Relaxed surfaces of AlZnSbTe (Pmn21)

Miller indices refer to the conventional cell with roughly a = 4.3 Å, b = 8.7 Å, c = 6.1 Å. A slab's termination, or an adsorbate's site, needn't be the most stable one. Unless it was free, the lattice is the bulk crystal's, which may come from another functional.

A (010) slab (4 Al, 4 Sb, 4 Te and 4 Zn atoms), relaxed in r2SCAN+rVV10:
16
Lattice="4.3317 0 0 0 6.1107 0 0 0 29.5079" pbc="T T F"
Te 0 1.425 6.994
Zn 2.166 2.706 7.728
Al 0 0.105 9.296
Sb 2.166 4.694 9.35
Sb 0 1.612 11.498
Al 2.166 3.143 11.507
Zn 0 0.047 13.57
Te 2.166 4.607 13.729
Te 0 1.551 15.779
Zn 2.166 3.102 15.937
Al 0 0.088 18.001
Sb 2.166 4.667 18.01
Sb 0 1.639 20.158
Al 2.166 3.161 20.212
Zn 0 5.761 21.78
Te 2.166 4.48 22.514
